Relaxed structures: MgI2 on PbFI

In the stack, the two sheets are strained by up to about 3% to share a cell.

The stack (F24I52Mg14Pb24), relaxed in r2SCAN+rVV10:
114
Lattice="8.3294 0 0 3.1278 25.139 0 0 0 27.2841" pbc="T T F"
I 4.079 2.094 6.999
I 8.244 2.094 6.999
I 3.906 6.282 7
I 8.07 6.282 7
I 3.733 10.472 7
I 7.898 10.472 7
I 3.561 14.663 7
I 7.726 14.663 7
I 3.388 18.851 7
I 7.552 18.851 7
I 3.215 23.041 6.999
I 7.379 23.041 6.999
Pb 1.911 4.184 8.612
Pb 6.075 4.184 8.612
Pb 1.737 8.377 8.612
Pb 5.901 8.377 8.612
Pb 1.565 12.57 8.613
Pb 5.729 12.57 8.613
Pb 5.557 16.76 8.613
Pb 9.722 16.76 8.613
Pb 5.383 20.948 8.616
Pb 9.548 20.948 8.616
Pb 5.211 25.135 8.615
Pb 9.375 25.135 8.615
F 0.002 0 10.063
F 4.167 0 10.063
F 1.998 2.093 10.061
F 6.163 2.093 10.061
F 3.995 4.184 10.065
F 8.159 4.184 10.065
F 1.822 6.28 10.061
F 5.986 6.28 10.061
F 3.817 8.376 10.063
F 7.981 8.376 10.063
F 1.651 10.472 10.057
F 5.816 10.472 10.057
F 3.65 12.568 10.064
F 7.815 12.568 10.064
F 5.644 14.665 10.056
F 9.809 14.665 10.057
F 3.473 16.76 10.066
F 7.637 16.76 10.066
F 5.469 18.851 10.065
F 9.633 18.851 10.065
F 3.302 20.944 10.063
F 7.466 20.944 10.063
F 5.297 23.041 10.055
F 9.462 23.041 10.055
Pb 4.077 2.091 11.514
Pb 8.241 2.091 11.514
Pb 3.906 6.278 11.507
Pb 8.071 6.278 11.507
Pb 3.734 10.472 11.504
Pb 7.899 10.472 11.504
Pb 3.561 14.669 11.509
Pb 7.725 14.669 11.509
Pb 3.389 18.853 11.517
Pb 7.553 18.853 11.517
Pb 3.216 23.041 11.515
Pb 7.38 23.041 11.515
I 1.927 4.175 13.129
I 6.092 4.175 13.129
I 1.712 8.375 13.101
I 5.877 8.375 13.101
I 1.586 12.576 13.093
I 5.751 12.576 13.093
I 5.548 16.766 13.139
I 9.713 16.766 13.139
I 5.383 20.959 13.128
I 9.548 20.959 13.128
I 5.207 25.12 13.12
I 9.372 25.12 13.12
I 2.451 1.386 16.941
I 6.616 1.386 16.941
I 4.65 4.973 16.934
I 8.815 4.973 16.934
I 3.042 15.725 16.923
I 7.206 15.725 16.923
I 5.272 19.318 16.933
I 9.437 19.318 16.933
I 3.33 22.922 16.91
I 7.495 22.922 16.91
I 2.758 8.558 16.956
I 6.923 8.558 16.956
I 4.946 12.134 16.962
I 9.11 12.134 16.962
Mg 0.325 0.18 18.611
Mg 4.49 0.18 18.611
Mg 2.513 3.766 18.611
Mg 6.677 3.766 18.611
Mg 4.778 7.361 18.616
Mg 8.943 7.361 18.616
Mg 2.831 10.947 18.617
Mg 6.996 10.947 18.617
Mg 5.065 14.543 18.614
Mg 9.229 14.543 18.614
Mg 3.166 18.134 18.604
Mg 7.331 18.134 18.604
Mg 5.353 21.724 18.609
Mg 9.517 21.724 18.609
I 0.409 2.565 20.284
I 4.573 2.565 20.284
I 2.642 6.151 20.287
I 6.807 6.151 20.287
I 4.878 9.747 20.295
I 9.042 9.747 20.295
I 2.937 13.343 20.289
I 7.101 13.343 20.289
I 5.181 16.932 20.279
I 9.346 16.932 20.279
I 3.237 20.525 20.278
I 7.402 20.525 20.278
I 5.479 24.109 20.278
I 9.643 24.109 20.278
